Relaxed structures: Fm-3m Ag(110) on Cmcm NaAlF4(010)

3 cells of Ag(110) on 2 of NaAlF4(010), with [1-1-2] along [001]; the film is strained by +4.3% and +2.0% in the plane and −2.0% along its normal. The learned potential PET-MAD placed the film on the substrate, for up to three pairs of terminations. DFT then relaxed up to 6 Å on each side of the interface, with the rest of the substrate held and the rest of the film rigid, and the same atoms of each slab alone.

The interface (Ag24Al12F48Na12), relaxed in r2SCAN+rVV10:
96
Lattice="0 5.2148 0 -7.2127 0 0 0 0 46.08" pbc="T T F"
F -3.608 0.036 7.078
F -0.002 0.036 7.078
F -3.607 2.583 7.089
F -0.001 2.583 7.089
Na -5.412 3.917 7.07
Na -1.806 3.917 7.07
Al -3.607 1.304 8.293
Al 0 1.304 8.293
F -5.41 1.302 8.388
F -1.804 1.302 8.388
F -3.609 2.602 9.6
F -0.002 2.602 9.6
F -3.607 5.211 9.592
F 0 5.211 9.592
F -5.409 3.912 10.802
F -1.803 3.912 10.802
Al -7.212 3.911 10.867
Al -3.606 3.911 10.867
F -3.606 2.666 12.13
F 0 2.666 12.13
F -3.606 5.156 12.13
F 0 5.156 12.13
Na -5.41 1.304 12.483
Na -1.803 1.304 12.483
Na -3.606 3.911 14.098
Na 0 3.911 14.098
F -5.41 0.059 14.452
F -1.803 0.059 14.452
F -5.41 2.549 14.452
F -1.803 2.549 14.452
Al -5.41 1.304 15.716
Al -1.803 1.304 15.716
F -3.606 1.304 15.779
F 0 1.304 15.779
F -5.41 0 16.982
F -1.803 0 16.982
F -5.41 2.607 16.982
F -1.803 2.607 16.982
Al -5.41 3.911 18.249
F -3.606 3.911 18.185
Al -1.803 3.911 18.249
F 0 3.911 18.185
F -5.41 2.666 19.513
F -1.803 2.666 19.513
F -5.41 5.156 19.513
F -1.803 5.156 19.513
Na -3.606 1.304 19.866
Na 0 1.304 19.866
Na -5.41 3.911 21.481
Na -1.803 3.911 21.481
F -3.606 0.059 21.834
F 0 0.059 21.834
F -3.606 2.549 21.834
F 0 2.549 21.834
Al -3.606 1.302 23.098
Al -0.002 1.302 23.097
F -5.411 1.169 23.169
F -1.803 1.435 23.177
F -7.051 2.602 24.374
F -3.774 2.614 24.356
F -3.465 5.199 24.357
F -0.148 5.196 24.351
F -1.804 3.609 25.569
F -5.416 4.2 25.584
Al -3.603 3.904 25.655
Al -0.013 3.912 25.652
Na -5.423 1.117 26.743
F -3.781 2.646 26.856
F -7.039 2.659 26.879
F -3.429 5.18 26.853
F -0.199 5.173 26.856
Na -1.8 1.516 27.111
Ag -3.888 0.787 29.507
Ag -6.281 2.576 29.471
Ag -1.473 4.297 29.464
Ag -1.478 1.688 30.709
Ag -3.875 3.399 30.729
Ag -6.288 5.176 30.73
Ag -3.877 0.794 32.235
Ag -6.285 2.561 32.211
Ag -1.472 4.283 32.206
Ag -1.469 1.675 33.58
Ag -3.874 3.406 33.586
Ag -6.29 5.155 33.586
Ag -3.877 0.802 35.029
Ag -6.281 2.54 35.029
Ag -1.473 4.279 35.029
Ag -1.472 1.67 36.409
Ag -3.876 3.409 36.409
Ag -6.28 5.147 36.409
Ag -3.876 0.798 37.903
Ag -6.28 2.537 37.903
Ag -1.472 4.275 37.903
Ag -1.474 1.667 39.15
Ag -3.879 3.405 39.15
Ag -6.283 5.143 39.15

The strained slab of Fm-3m Ag(110) alone (Ag24), relaxed in r2SCAN+rVV10:
24
Lattice="0 5.2148 0 -7.2127 0 0 0 0 23.04" pbc="T T F"
Ag -3.897 0.774 6.665
Ag -6.301 2.513 6.665
Ag -1.492 4.251 6.665
Ag -1.492 1.643 7.916
Ag -3.896 3.381 7.916
Ag -6.301 5.12 7.916
Ag -3.896 0.774 9.417
Ag -6.301 2.512 9.417
Ag -1.492 4.25 9.417
Ag -1.492 1.643 10.782
Ag -3.897 3.381 10.782
Ag -6.301 5.12 10.782
Ag -3.896 0.774 12.232
Ag -6.3 2.513 12.232
Ag -1.492 4.251 12.232
Ag -1.491 1.643 13.612
Ag -3.895 3.381 13.612
Ag -6.299 5.119 13.612
Ag -3.895 0.77 15.105
Ag -6.299 2.509 15.105
Ag -1.491 4.247 15.105
Ag -1.493 1.639 16.353
Ag -3.898 3.377 16.353
Ag -6.302 5.116 16.353
